Relaxed structures from a DFT study of the gas-phase reaction Al(CH3)3 + SiH(NH2)3 → AlH(CH3)2 + Si(CH3)(NH2)3; second reactant: a molecular model of a hydride on nitride, surface modeled: silicon nitride

They can include metastable forms and fragments. Learned potentials proposed many of the starting structures.

The products' complex (1 Al, 3 C, 16 H, 3 N and 1 Si atoms, singlet), relaxed in ωB97X-D3(BJ):
24
pbc="F F F"
Al 0.079 1.388 -0.831
C 1.764 2.247 -1.401
H 2.516 2.284 -0.591
H 2.233 1.731 -2.259
H 1.598 3.292 -1.717
C -1.258 0.973 -2.226
H -2.093 0.346 -1.864
H -0.807 0.45 -3.09
H -1.713 1.895 -2.628
C -1.827 -1.204 0.888
H -2.365 -1.59 1.768
H -2.212 -0.198 0.663
H -2.057 -1.856 0.03
N 0.72 -0.486 -0.293
H 0.524 -1.086 -1.09
H 1.732 -0.426 -0.206
Si -0.005 -1.124 1.225
H -0.519 1.91 0.582
N 0.626 -0.054 2.394
H 0.608 -0.316 3.367
H 0.466 0.936 2.26
N 0.533 -2.693 1.627
H -0.004 -3.521 1.431
H 1.461 -2.897 1.961

The reactants' complex (1 Al, 3 C, 16 H, 3 N and 1 Si atoms, singlet), relaxed in ωB97X-D3(BJ):
24
pbc="F F F"
Al 1.209 -0.25 0.398
C 2.792 0.937 0.369
H 3.035 1.309 -0.643
H 2.676 1.821 1.022
H 3.693 0.406 0.725
C 1.153 -1.706 -0.94
H 0.194 -2.253 -0.965
H 1.93 -2.455 -0.703
H 1.357 -1.361 -1.97
C 0.528 -0.71 2.21
H 1.389 -0.915 2.871
H -0.042 0.102 2.698
H -0.1 -1.619 2.254
N -2.26 -0.602 0.297
H -3.152 -1.066 0.251
H -1.62 -1.049 0.937
Si -1.688 0.329 -1.002
H -1.204 -0.292 -2.254
N -0.221 1.077 -0.307
H -0.439 1.683 0.481
H 0.273 1.647 -0.99
N -2.924 1.398 -1.478
H -3.042 1.702 -2.43
H -3.537 1.867 -0.831
